Relaxed structures from a DFT study of an adlayer of (CH3)3CN on Si-terminated Mo5Si3(110)

They can include metastable forms and reference structures, such as a clean host or a free molecule. Learned potentials proposed many of the starting structures, and made any amorphous part.

A slab (C4H9Mo30NSi24), relaxed in rev-vdW-DF2 with the first 21 atoms held:
68
Lattice="10.0396 0 0 -0.743 10.012 0 0 0 25" pbc="T T F"
Si 9.141 0.834 6
Si 7.344 2.503 6
Si 5.547 4.172 6
Si 3.75 5.84 6
Si 1.953 7.509 6
Si 0.156 9.178 6
Mo 6.842 0.161 7.01
Mo 1.4 1.508 7.01
Mo 3.248 3.498 7.01
Mo 7.846 4.845 7.01
Mo -0.346 6.835 7.01
Mo 4.251 8.183 7.01
Si 4.121 0.834 7.129
Si 0.527 4.172 7.129
Si 6.973 7.509 7.129
Mo 8.93 2.409 8.058
Mo 5.758 2.597 8.058
Mo 5.335 5.746 8.058
Mo 2.164 5.935 8.058
Mo 1.741 9.083 8.058
Mo 8.61 9.272 8.058
Mo 4.995 0.024 9.43
Si 0.786 0.838 9.393
Si 7.468 0.836 9.379
Mo 3.227 1.664 9.444
Si 3.87 4.16 9.393
Si 7.217 4.176 9.38
Mo -0.369 5.004 9.417
Mo 7.848 6.697 9.426
Si 0.274 7.512 9.38
Si 3.624 7.509 9.379
Mo 6.085 8.333 9.428
Mo 1.39 3.37 9.517
Mo 8.947 2.454 10.723
Mo 5.746 2.591 10.72
Mo 5.343 5.749 10.707
Mo 2.12 5.914 10.722
Mo 1.747 9.096 10.721
Mo 8.606 9.264 10.707
Mo 6.805 0.148 11.731
Mo 7.859 4.858 11.743
Mo -0.357 6.82 11.744
Mo 4.262 8.22 11.731
Si 4.1 0.854 11.816
Mo 1.371 1.506 11.824
Mo 3.248 3.526 11.824
Si 6.973 7.508 11.829
Si 0.476 4.22 11.977
Si 9.09 0.807 12.695
Si 7.329 2.494 12.731
Si 3.772 5.893 12.693
Si 1.961 7.523 12.732
Si 5.559 4.183 12.768
Si 0.144 9.163 12.767
N 1.546 3.226 13.108
C 1.531 3.238 14.625
H 2.328 1.211 14.78
H 3.575 2.487 14.78
H 9.411 3.557 14.774
H 1.173 5.391 14.773
H -0.135 1.84 14.892
H 2.896 4.925 14.917
C 2.563 2.228 15.132
C 0.142 2.871 15.159
C 1.866 4.631 15.167
H 2.569 2.221 16.232
H 0.143 2.94 16.257
H 1.78 4.628 16.264

A slab (C4H9Mo30NSi24), relaxed in rev-vdW-DF2 with the first 21 atoms held:
68
Lattice="10.0396 0 0 -0.743 10.012 0 0 0 25" pbc="T T F"
Si 9.141 0.834 6
Si 7.344 2.503 6
Si 5.547 4.172 6
Si 3.75 5.84 6
Si 1.953 7.509 6
Si 0.156 9.178 6
Mo 6.842 0.161 7.01
Mo 1.4 1.508 7.01
Mo 3.248 3.498 7.01
Mo 7.846 4.845 7.01
Mo -0.346 6.835 7.01
Mo 4.251 8.183 7.01
Si 4.121 0.834 7.129
Si 0.527 4.172 7.129
Si 6.973 7.509 7.129
Mo 8.93 2.409 8.058
Mo 5.758 2.597 8.058
Mo 5.335 5.746 8.058
Mo 2.164 5.935 8.058
Mo 1.741 9.083 8.058
Mo 8.61 9.272 8.058
Mo 4.998 0.011 9.426
Si 0.775 0.835 9.381
Si 7.474 0.833 9.398
Mo 3.241 1.655 9.419
Mo 1.411 3.355 9.419
Si 3.874 4.173 9.386
Si 7.217 4.166 9.386
Mo -0.358 4.986 9.425
Mo 7.847 6.686 9.432
Si 0.278 7.516 9.398
Si 3.621 7.505 9.386
Mo 6.087 8.321 9.432
Mo 5.748 2.573 10.744
Mo 5.346 5.757 10.739
Mo 2.141 5.923 10.744
Mo 8.593 9.254 10.736
Mo 8.943 2.447 10.765
Mo 1.778 9.1 10.765
Mo 1.472 1.586 11.722
Mo 3.224 3.472 11.743
Mo 7.854 4.864 11.748
Mo 4.269 8.192 11.748
Mo 6.765 0.111 11.75
Si 4.115 0.831 11.831
Si 0.525 4.165 11.831
Mo -0.391 6.754 11.75
Si 6.968 7.504 11.842
Si 9.051 0.802 12.681
Si 0.131 9.087 12.682
Si 7.328 2.484 12.783
Si 5.541 4.169 12.762
Si 3.747 5.834 12.763
Si 1.934 7.492 12.784
N 0.492 0.532 13.677
H 2.875 1.265 14.775
H 1.007 2.968 14.774
C 0.769 0.831 15.116
H 9.378 2.481 15.188
H 1.799 9.567 15.17
C 2.255 0.596 15.391
C 0.403 2.29 15.396
H 8.875 0.037 15.744
H -0.588 8.846 15.747
C 9.201 9.897 15.96
H 2.476 0.792 16.45
H 0.591 2.527 16.454
H 0.07 0.069 17.032

A slab (C4H9Mo30NSi24), relaxed in rev-vdW-DF2 with the first 21 atoms held:
68
Lattice="10.0396 0 0 -0.743 10.012 0 0 0 25" pbc="T T F"
Si 9.141 0.834 6
Si 7.344 2.503 6
Si 5.547 4.172 6
Si 3.75 5.84 6
Si 1.953 7.509 6
Si 0.156 9.178 6
Mo 6.842 0.161 7.01
Mo 1.4 1.508 7.01
Mo 3.248 3.498 7.01
Mo 7.846 4.845 7.01
Mo -0.346 6.835 7.01
Mo 4.251 8.183 7.01
Si 4.121 0.834 7.129
Si 0.527 4.172 7.129
Si 6.973 7.509 7.129
Mo 8.93 2.409 8.058
Mo 5.758 2.597 8.058
Mo 5.335 5.746 8.058
Mo 2.164 5.935 8.058
Mo 1.741 9.083 8.058
Mo 8.61 9.272 8.058
Si 0.771 0.839 9.38
Si 7.465 0.823 9.393
Mo 3.225 1.667 9.417
Mo 1.402 3.359 9.426
Si 3.869 4.175 9.38
Si 7.218 4.172 9.379
Mo -0.361 4.996 9.428
Mo 7.846 6.698 9.431
Si 0.279 7.511 9.379
Si 3.637 7.513 9.393
Mo 6.079 8.339 9.444
Mo 4.984 0.033 9.517
Mo 8.937 2.412 10.707
Mo 5.715 2.577 10.723
Mo 5.342 5.759 10.72
Mo 2.162 5.927 10.707
Mo 1.758 9.129 10.722
Mo 8.598 9.265 10.72
Mo 1.415 1.52 11.743
Mo 3.237 3.484 11.743
Mo 7.856 4.883 11.731
Mo -0.383 6.822 11.731
Mo 6.842 0.19 11.825
Si 0.528 4.171 11.829
Si 6.951 7.529 11.816
Mo 4.223 8.181 11.825
Si 4.069 0.882 11.976
Si 7.367 2.555 12.695
Si 5.555 4.187 12.731
Si 1.902 7.483 12.693
Si 0.142 9.169 12.731
Si 9.154 0.846 12.767
Si 3.74 5.827 12.768
N 4.396 9.901 13.108
C 4.382 9.918 14.625
H 2.951 0.099 14.773
H 4.643 2.034 14.77
H 5.285 7.937 14.783
H 6.464 9.277 14.781
H 6.391 1.673 14.892
H 2.803 8.429 14.917
C 5.467 8.966 15.133
C 5.384 1.319 15.157
C 3.018 9.478 15.166
H 5.474 8.961 16.233
H 5.314 1.315 16.255
H 3.015 9.565 16.263

A slab (C4H9Mo30NSi24), relaxed in rev-vdW-DF2 with the first 21 atoms held:
68
Lattice="10.0396 0 0 -0.743 10.012 0 0 0 25" pbc="T T F"
Si 9.141 0.834 6
Si 7.344 2.503 6
Si 5.547 4.172 6
Si 3.75 5.84 6
Si 1.953 7.509 6
Si 0.156 9.178 6
Mo 6.842 0.161 7.01
Mo 1.4 1.508 7.01
Mo 3.248 3.498 7.01
Mo 7.846 4.845 7.01
Mo -0.346 6.835 7.01
Mo 4.251 8.183 7.01
Si 4.121 0.834 7.129
Si 0.527 4.172 7.129
Si 6.973 7.509 7.129
Mo 8.93 2.409 8.058
Mo 5.758 2.597 8.058
Mo 5.335 5.746 8.058
Mo 2.164 5.935 8.058
Mo 1.741 9.083 8.058
Mo 8.61 9.272 8.058
Si 0.769 0.827 9.381
Si 7.456 0.822 9.402
Mo 3.231 1.661 9.392
Mo 1.407 3.355 9.422
Si 3.88 4.178 9.381
Si 7.213 4.166 9.382
Mo -0.352 4.988 9.422
Mo 7.863 6.682 9.395
Si 0.284 7.516 9.382
Si 3.638 7.522 9.402
Mo 5.009 0.01 9.472
Mo 6.087 8.331 9.476
Mo 8.921 2.404 10.705
Mo 2.168 5.944 10.705
Mo 5.748 2.573 10.764
Mo 5.348 5.771 10.763
Mo 1.765 9.096 10.764
Mo 8.585 9.257 10.763
Si 3.977 0.968 11.744
Mo 1.375 1.525 11.726
Mo 3.229 3.522 11.726
Mo 7.865 4.815 11.731
Mo -0.314 6.818 11.732
Si 0.527 4.172 11.833
Si 7.124 7.369 11.754
Mo 6.834 0.151 11.932
Mo 4.26 8.191 11.932
Si 9.17 0.85 12.757
Si 7.35 2.525 12.778
Si 5.545 4.171 12.784
Si 3.736 5.81 12.757
Si 1.931 7.501 12.778
Si 0.156 9.18 12.784
N 5.183 9.17 13.388
H 4.999 1.223 14.839
H 3.046 9.918 14.834
C 5.12 9.226 14.868
H 5.51 7.092 15.121
H 7.278 9.015 15.128
C 4.762 0.225 15.239
H 7.447 0.695 15.155
H 3.776 7.524 15.158
C 4.782 7.848 15.455
C 6.463 9.68 15.457
H 4.679 0.297 16.334
H 4.816 7.902 16.553
H 6.409 9.646 16.555

A slab (C4H9Mo30NSi24), relaxed in rev-vdW-DF2 with the first 21 atoms held:
68
Lattice="10.0396 0 0 -0.743 10.012 0 0 0 25" pbc="T T F"
Si 9.141 0.834 6
Si 7.344 2.503 6
Si 5.547 4.172 6
Si 3.75 5.84 6
Si 1.953 7.509 6
Si 0.156 9.178 6
Mo 6.842 0.161 7.01
Mo 1.4 1.508 7.01
Mo 3.248 3.498 7.01
Mo 7.846 4.845 7.01
Mo -0.346 6.835 7.01
Mo 4.251 8.183 7.01
Si 4.121 0.834 7.129
Si 0.527 4.172 7.129
Si 6.973 7.509 7.129
Mo 8.93 2.409 8.058
Mo 5.758 2.597 8.058
Mo 5.335 5.746 8.058
Mo 2.164 5.935 8.058
Mo 1.741 9.083 8.058
Mo 8.61 9.272 8.058
Mo 5.007 0.023 9.432
Si 0.776 0.828 9.398
Si 7.473 0.838 9.386
Mo 3.246 1.657 9.432
Mo 1.412 3.358 9.425
Si 3.877 4.177 9.386
Si 7.219 4.171 9.386
Mo -0.357 4.989 9.419
Mo 7.852 6.688 9.419
Si 0.279 7.509 9.38
Si 3.619 7.51 9.398
Mo 6.095 8.332 9.426
Mo 8.952 2.42 10.743
Mo 5.747 2.586 10.738
Mo 5.345 5.77 10.744
Mo 1.758 9.102 10.737
Mo 2.15 5.897 10.764
Mo 8.573 9.256 10.764
Mo 6.825 0.151 11.748
Mo 3.24 3.48 11.748
Mo 7.869 4.871 11.743
Mo -0.419 6.757 11.721
Si 4.126 0.839 11.842
Mo 1.444 1.589 11.751
Si 0.529 4.178 11.83
Si 6.978 7.512 11.831
Mo 4.328 8.233 11.751
Si 2.04 7.539 12.682
Si 0.181 9.268 12.682
Si 9.159 0.852 12.782
Si 7.346 2.509 12.762
Si 5.552 4.174 12.762
Si 3.764 5.859 12.784
N 0.558 7.81 13.676
H -0.06 5.382 14.753
H 8.19 7.165 14.766
H 1.634 5.793 15.145
C 0.274 7.503 15.113
H 8.595 8.851 15.199
C 0.581 6.028 15.373
C 8.839 7.794 15.396
H 2.239 8.207 15.748
H 0.974 9.467 15.757
C 1.177 8.405 15.964
H 0.4 5.787 16.431
H 8.61 7.584 16.451
H 1.002 8.221 17.034

A slab (C8H18Mo30N2Si24), relaxed in rev-vdW-DF2 with the first 21 atoms held:
82
Lattice="10.0396 0 0 -0.743 10.012 0 0 0 25" pbc="T T F"
Si 9.141 0.834 6
Si 7.344 2.503 6
Si 5.547 4.172 6
Si 3.75 5.84 6
Si 1.953 7.509 6
Si 0.156 9.178 6
Mo 6.842 0.161 7.01
Mo 1.4 1.508 7.01
Mo 3.248 3.498 7.01
Mo 7.846 4.845 7.01
Mo -0.346 6.835 7.01
Mo 4.251 8.183 7.01
Si 4.121 0.834 7.129
Si 0.527 4.172 7.129
Si 6.973 7.509 7.129
Mo 8.93 2.409 8.058
Mo 5.758 2.597 8.058
Mo 5.335 5.746 8.058
Mo 2.164 5.935 8.058
Mo 1.741 9.083 8.058
Mo 8.61 9.272 8.058
Mo 5.008 0.011 9.445
Si 0.781 0.836 9.39
Si 7.461 0.833 9.39
Mo 3.234 1.658 9.445
Si 3.873 4.165 9.39
Si 7.219 4.171 9.378
Mo -0.364 4.999 9.413
Mo 7.863 6.682 9.413
Si 0.28 7.51 9.378
Si 3.627 7.515 9.39
Mo 1.398 3.363 9.507
Mo 6.102 8.318 9.507
Mo 8.927 2.445 10.71
Mo 5.752 2.59 10.717
Mo 5.372 5.747 10.71
Mo 2.127 5.934 10.71
Mo 1.748 9.091 10.717
Mo 8.612 9.235 10.71
Mo 7.869 4.87 11.743
Mo -0.369 6.811 11.743
Mo 6.845 0.163 11.811
Si 4.121 0.834 11.8
Mo 1.398 1.505 11.811
Mo 3.251 3.501 11.811
Mo 4.249 8.18 11.811
Si 0.484 4.211 11.958
Si 7.016 7.469 11.957
Si 9.141 0.834 12.642
Si 3.75 5.84 12.643
Si 7.337 2.51 12.748
Si 5.554 4.165 12.748
Si 1.945 7.516 12.748
Si 0.163 9.171 12.749
N 1.551 3.22 13.099
N 5.948 8.46 13.099
C 1.541 3.231 14.613
C 5.959 8.449 14.613
H 5.837 0.436 14.767
H 2.409 1.233 14.766
H 3.611 2.552 14.768
H 9.41 3.463 14.764
H 1.104 5.369 14.767
H 6.391 6.31 14.765
H 8.129 8.213 14.765
H 3.89 9.131 14.769
H -0.062 1.77 14.896
H 2.844 4.966 14.886
H 4.652 6.716 14.888
H 7.565 9.907 14.895
C 2.609 2.257 15.12
C 4.892 9.424 15.121
C 0.169 2.814 15.156
C 1.829 4.636 15.153
C 5.668 7.044 15.153
C 7.332 8.864 15.155
H 2.614 2.251 16.221
H 4.887 9.43 16.222
H 0.169 2.892 16.253
H 1.759 4.629 16.252
H 5.74 7.051 16.252
H 7.332 8.787 16.253

A slab (C8H18Mo30N2Si24), relaxed in rev-vdW-DF2 with the first 21 atoms held:
82
Lattice="10.0396 0 0 -0.743 10.012 0 0 0 25" pbc="T T F"
Si 9.141 0.834 6
Si 7.344 2.503 6
Si 5.547 4.172 6
Si 3.75 5.84 6
Si 1.953 7.509 6
Si 0.156 9.178 6
Mo 6.842 0.161 7.01
Mo 1.4 1.508 7.01
Mo 3.248 3.498 7.01
Mo 7.846 4.845 7.01
Mo -0.346 6.835 7.01
Mo 4.251 8.183 7.01
Si 4.121 0.834 7.129
Si 0.527 4.172 7.129
Si 6.973 7.509 7.129
Mo 8.93 2.409 8.058
Mo 5.758 2.597 8.058
Mo 5.335 5.746 8.058
Mo 2.164 5.935 8.058
Mo 1.741 9.083 8.058
Mo 8.61 9.272 8.058
Si 0.761 0.838 9.383
Si 7.461 0.839 9.41
Mo 3.222 1.66 9.422
Mo 1.402 3.353 9.422
Si 3.881 4.17 9.398
Si 7.214 4.165 9.373
Mo -0.361 4.994 9.412
Mo 7.845 6.697 9.415
Si 0.278 7.509 9.376
Si 3.631 7.501 9.389
Mo 6.072 8.339 9.436
Mo 4.979 0.026 9.516
Mo 2.166 5.913 10.719
Mo 1.741 9.117 10.728
Mo 8.583 9.272 10.732
Mo 8.957 2.415 10.766
Mo 5.721 2.584 10.759
Mo 5.336 5.777 10.761
Mo 1.421 1.52 11.746
Mo 7.901 4.93 11.692
Mo -0.394 6.811 11.716
Mo 6.819 0.136 11.84
Mo 3.186 3.441 11.766
Si 0.522 4.167 11.814
Si 6.941 7.529 11.79
Mo 4.207 8.177 11.806
Si 4.07 0.867 11.974
Si 7.341 2.483 12.688
Si 5.48 4.176 12.696
Si 1.89 7.47 12.695
Si 0.133 9.162 12.739
Si 9.137 0.821 12.803
Si 3.709 5.808 12.804
N 4.358 9.847 13.116
N 6.97 3.951 13.7
H 8.806 5.925 14.428
H 7.142 6.533 14.616
C 4.321 9.825 14.623
H 2.898 0.091 14.766
H 4.665 1.946 14.767
H 5.133 7.811 14.778
H 6.373 9.097 14.78
H 6.398 1.503 14.877
H 9.345 3.509 14.899
H 2.682 8.399 14.916
C 7.893 5.85 15.039
C 7.372 4.411 15.083
C 5.365 8.828 15.133
C 5.379 1.204 15.159
C 2.939 9.439 15.162
C 8.487 3.492 15.59
H 5.353 5.035 15.615
H 8.144 2.452 15.696
C 6.15 4.384 16.01
H 5.745 3.376 16.133
H 8.13 6.187 16.061
H 5.368 8.82 16.235
H 5.315 1.204 16.258
H 2.941 9.528 16.259
H 8.838 3.836 16.574
H 6.434 4.764 17.003

A slab (C8H18Mo30N2Si24), relaxed in rev-vdW-DF2 with the first 21 atoms held:
82
Lattice="10.0396 0 0 -0.743 10.012 0 0 0 25" pbc="T T F"
Si 9.141 0.834 6
Si 7.344 2.503 6
Si 5.547 4.172 6
Si 3.75 5.84 6
Si 1.953 7.509 6
Si 0.156 9.178 6
Mo 6.842 0.161 7.01
Mo 1.4 1.508 7.01
Mo 3.248 3.498 7.01
Mo 7.846 4.845 7.01
Mo -0.346 6.835 7.01
Mo 4.251 8.183 7.01
Si 4.121 0.834 7.129
Si 0.527 4.172 7.129
Si 6.973 7.509 7.129
Mo 8.93 2.409 8.058
Mo 5.758 2.597 8.058
Mo 5.335 5.746 8.058
Mo 2.164 5.935 8.058
Mo 1.741 9.083 8.058
Mo 8.61 9.272 8.058
Mo 5.008 0.011 9.445
Si 0.781 0.835 9.39
Si 7.461 0.833 9.39
Mo 3.234 1.658 9.445
Si 3.873 4.165 9.39
Si 7.22 4.17 9.378
Mo -0.364 4.999 9.413
Mo 7.863 6.682 9.413
Si 0.28 7.51 9.378
Si 3.627 7.516 9.39
Mo 1.398 3.363 9.507
Mo 6.102 8.318 9.507
Mo 8.928 2.445 10.711
Mo 5.752 2.59 10.716
Mo 5.372 5.746 10.709
Mo 2.127 5.935 10.709
Mo 1.748 9.091 10.716
Mo 8.612 9.236 10.711
Mo 7.868 4.87 11.743
Mo -0.369 6.81 11.743
Mo 6.845 0.163 11.812
Si 4.121 0.834 11.8
Mo 1.397 1.506 11.811
Mo 3.251 3.5 11.811
Mo 4.249 8.18 11.811
Si 0.484 4.212 11.957
Si 7.015 7.468 11.957
Si 9.141 0.834 12.645
Si 3.75 5.84 12.64
Si 7.337 2.51 12.747
Si 5.554 4.164 12.749
Si 1.946 7.516 12.749
Si 0.163 9.171 12.747
N 1.552 3.221 13.099
N 5.948 8.459 13.099
C 1.538 3.23 14.613
C 5.961 8.45 14.613
H 5.915 0.469 14.769
H 2.328 1.2 14.768
H 3.58 2.471 14.767
H 9.42 3.553 14.766
H 1.192 5.385 14.765
H 6.306 6.295 14.764
H 8.119 8.125 14.767
H 3.919 9.209 14.767
H -0.126 1.836 14.878
H 2.912 4.907 14.903
H 4.586 6.775 14.905
H 7.627 9.842 14.877
C 2.569 2.216 15.12
C 4.931 9.464 15.121
C 0.15 2.866 15.15
C 1.881 4.621 15.158
C 5.618 7.059 15.158
C 7.35 8.814 15.15
H 2.575 2.21 16.221
H 0.152 2.931 16.249
H 7.347 8.75 16.249
H 4.925 9.469 16.222
H 1.798 4.616 16.256
H 5.703 7.064 16.256

A slab (C8H18Mo30N2Si24), relaxed in rev-vdW-DF2 with the first 21 atoms held:
82
Lattice="10.0396 0 0 -0.743 10.012 0 0 0 25" pbc="T T F"
Si 9.141 0.834 6
Si 7.344 2.503 6
Si 5.547 4.172 6
Si 3.75 5.84 6
Si 1.953 7.509 6
Si 0.156 9.178 6
Mo 6.842 0.161 7.01
Mo 1.4 1.508 7.01
Mo 3.248 3.498 7.01
Mo 7.846 4.845 7.01
Mo -0.346 6.835 7.01
Mo 4.251 8.183 7.01
Si 4.121 0.834 7.129
Si 0.527 4.172 7.129
Si 6.973 7.509 7.129
Mo 8.93 2.409 8.058
Mo 5.758 2.597 8.058
Mo 5.335 5.746 8.058
Mo 2.164 5.935 8.058
Mo 1.741 9.083 8.058
Mo 8.61 9.272 8.058
Si 0.773 0.834 9.397
Si 7.453 0.825 9.399
Mo 3.217 1.674 9.409
Si 3.873 4.173 9.397
Si 7.213 4.167 9.38
Mo -0.365 5 9.408
Mo 7.857 6.687 9.386
Si 0.283 7.516 9.379
Si 3.634 7.525 9.399
Mo 5.002 0.017 9.467
Mo 1.391 3.369 9.499
Mo 6.078 8.34 9.467
Mo 8.919 2.417 10.705
Mo 5.346 5.759 10.745
Mo 2.155 5.944 10.705
Mo 8.597 9.261 10.746
Mo 5.745 2.585 10.75
Mo 1.752 9.097 10.751
Si 3.975 0.97 11.727
Mo 7.872 4.835 11.732
Mo -0.334 6.809 11.731
Si 7.107 7.383 11.728
Mo 1.353 1.522 11.823
Mo 3.23 3.543 11.823
Mo 6.815 0.157 11.938
Si 0.472 4.223 11.944
Mo 4.253 8.211 11.937
Si 9.122 0.816 12.719
Si 7.344 2.527 12.737
Si 3.767 5.862 12.717
Si 1.928 7.506 12.738
Si 5.557 4.181 12.793
Si 0.146 9.165 12.793
N 1.519 3.251 13.102
N 5.184 9.171 13.399
C 1.492 3.272 14.617
H 2.28 1.244 14.785
H 3.531 2.519 14.784
H 9.372 3.594 14.759
H 1.14 5.426 14.76
H 6.091 7.061 14.797
H 7.328 8.352 14.799
H 9.864 1.877 14.891
H 2.861 4.953 14.917
C 5.271 9.087 14.875
C 2.519 2.261 15.136
H 7.397 0.743 15.16
H 5.676 1.212 15.179
C 0.101 2.911 15.152
C 1.827 4.665 15.161
H 3.659 7.636 15.159
C 6.354 8.046 15.213
H 3.121 9.336 15.17
C 6.394 0.433 15.481
C 3.926 8.652 15.478
H 2.522 2.26 16.237
H 0.1 2.987 16.249
H 1.732 4.662 16.257
H 6.45 7.952 16.305
H 6.387 0.358 16.579
H 3.996 8.666 16.576

A slab (C12H27Mo30N3Si24), relaxed in rev-vdW-DF2 with the first 21 atoms held:
96
Lattice="10.0396 0 0 -0.743 10.012 0 0 0 25" pbc="T T F"
Si 9.141 0.834 6
Si 7.344 2.503 6
Si 5.547 4.172 6
Si 3.75 5.84 6
Si 1.953 7.509 6
Si 0.156 9.178 6
Mo 6.842 0.161 7.01
Mo 1.4 1.508 7.01
Mo 3.248 3.498 7.01
Mo 7.846 4.845 7.01
Mo -0.346 6.835 7.01
Mo 4.251 8.183 7.01
Si 4.121 0.834 7.129
Si 0.527 4.172 7.129
Si 6.973 7.509 7.129
Mo 8.93 2.409 8.058
Mo 5.758 2.597 8.058
Mo 5.335 5.746 8.058
Mo 2.164 5.935 8.058
Mo 1.741 9.083 8.058
Mo 8.61 9.272 8.058
Mo 5.006 0.009 9.431
Si 0.77 0.836 9.387
Si 7.465 0.85 9.384
Mo 3.231 1.657 9.431
Si 3.888 4.171 9.385
Si 7.214 4.166 9.37
Mo -0.365 4.998 9.42
Mo 7.861 6.682 9.421
Si 0.278 7.509 9.377
Si 3.627 7.505 9.386
Mo 1.395 3.364 9.501
Mo 6.101 8.316 9.501
Mo 8.942 2.45 10.741
Mo 5.374 5.764 10.741
Mo 2.131 5.933 10.726
Mo 1.74 9.085 10.723
Mo 8.607 9.241 10.727
Mo 5.761 2.601 10.756
Mo 7.909 4.916 11.693
Mo -0.366 6.817 11.745
Mo 6.829 0.138 11.764
Si 4.118 0.835 11.771
Mo 1.4 1.478 11.79
Mo 3.223 3.486 11.765
Mo 4.218 8.184 11.789
Si 0.492 4.191 11.978
Si 6.988 7.481 11.983
Si 9.122 0.839 12.673
Si 3.753 5.825 12.671
Si 7.301 2.423 12.754
Si 5.464 4.123 12.754
Si 1.939 7.511 12.77
Si 0.155 9.167 12.77
N 1.59 3.167 13.091
N 5.882 8.505 13.095
N 6.656 3.57 13.977
H 5.842 0.672 14.563
H 2.632 1.148 14.614
H 3.788 2.498 14.565
C 1.685 3.102 14.592
C 5.801 8.609 14.595
H 3.804 9.464 14.591
H 9.578 3.002 14.675
H 5.798 6.461 14.693
H 2.833 4.947 14.842
H 7.582 9.854 14.846
H 1.069 5.178 14.89
H 7.906 8.106 14.908
H 0.333 1.448 15.026
C 2.828 2.166 14.987
H 4.21 7.185 15.036
C 4.807 9.708 14.977
C 0.395 2.536 15.173
C 1.888 4.502 15.184
H 8.848 4.677 15.197
H 7.543 5.854 15.156
C 5.293 7.298 15.185
C 7.185 8.889 15.193
C 6.858 3.798 15.446
H 8.109 1.984 15.55
H 4.964 4.922 15.571
C 7.879 4.931 15.641
H 2.909 2.124 16.086
C 7.343 2.508 16.129
C 5.524 4.158 16.118
H 4.747 9.785 16.075
H 4.888 3.27 16.203
H 6.506 1.816 16.279
H 0.33 2.745 16.252
H 1.917 4.445 16.283
H 5.503 7.25 16.264
H 7.121 8.923 16.291
H 8.029 5.134 16.713
H 7.767 2.747 17.116
H 5.714 4.538 17.134

A slab (C12H27Mo30N3Si24), relaxed in rev-vdW-DF2 with the first 21 atoms held:
96
Lattice="10.0396 0 0 -0.743 10.012 0 0 0 25" pbc="T T F"
Si 9.141 0.834 6
Si 7.344 2.503 6
Si 5.547 4.172 6
Si 3.75 5.84 6
Si 1.953 7.509 6
Si 0.156 9.178 6
Mo 6.842 0.161 7.01
Mo 1.4 1.508 7.01
Mo 3.248 3.498 7.01
Mo 7.846 4.845 7.01
Mo -0.346 6.835 7.01
Mo 4.251 8.183 7.01
Si 4.121 0.834 7.129
Si 0.527 4.172 7.129
Si 6.973 7.509 7.129
Mo 8.93 2.409 8.058
Mo 5.758 2.597 8.058
Mo 5.335 5.746 8.058
Mo 2.164 5.935 8.058
Mo 1.741 9.083 8.058
Mo 8.61 9.272 8.058
Mo 4.997 0.01 9.407
Si 0.772 0.824 9.383
Si 7.479 0.835 9.395
Mo 3.234 1.651 9.406
Mo 1.412 3.35 9.392
Si 3.876 4.184 9.398
Si 7.219 4.168 9.4
Si 0.277 7.507 9.418
Si 3.614 7.505 9.383
Mo 6.082 8.329 9.387
Mo 9.666 4.991 9.459
Mo 7.854 6.672 9.464
Mo 5.761 2.598 10.74
Mo 8.931 2.44 10.791
Mo 5.368 5.749 10.796
Mo 2.126 5.941 10.792
Mo 1.755 9.1 10.798
Mo 8.614 9.232 10.788
Mo 6.765 0.135 11.738
Mo 1.457 1.555 11.724
Mo 3.22 3.417 11.744
Si 0.63 4.073 11.727
Si 6.851 7.616 11.716
Mo 4.284 8.239 11.717
Si 4.118 0.828 11.79
Mo 7.811 4.807 11.933
Mo -0.421 6.749 11.944
Si 9.06 0.811 12.706
Si 3.719 5.76 12.716
Si 7.305 2.438 12.82
Si 5.478 4.117 12.805
Si 1.883 7.485 12.771
Si 0.137 9.101 12.753
N 8.655 5.787 13.411
N 0.507 0.576 13.722
N 3.328 7.156 13.807
H 5.461 8.686 14.463
H 2.765 1.983 14.621
H 0.544 3.093 14.558
H 6.824 7.266 14.571
H 8.366 8.122 14.656
H 2.878 0.227 14.806
C 8.526 5.968 14.869
H 4.047 9.632 14.923
H 5.377 6.013 15.043
H 0.408 6.906 15.04
C 0.873 1.021 15.102
H 6.763 4.69 15.117
C 7.79 7.293 15.085
C 2.394 1.128 15.208
C 3.785 7.483 15.208
C 4.646 8.753 15.196
H 9.188 2.285 15.333
C 0.243 2.383 15.343
H 0.465 5.148 15.29
H 8.295 3.887 15.444
C -0.121 6.058 15.485
C 7.759 4.833 15.55
C 4.566 6.279 15.728
H 1.887 8.423 15.735
H 3.905 5.403 15.823
H -0.043 9.03 15.981
C 0.309 0.033 16.129
H 8.508 10.003 16.054
H 7.622 7.481 16.157
C 2.605 7.708 16.151
H 5.079 8.926 16.195
H 2.701 1.251 16.258
H 0.547 2.783 16.323
H 2.089 6.767 16.369
H 7.651 5.057 16.623
H -0.194 6.21 16.574
H 5.007 6.496 16.714
H 0.573 0.359 17.146
H 2.975 8.124 17.102
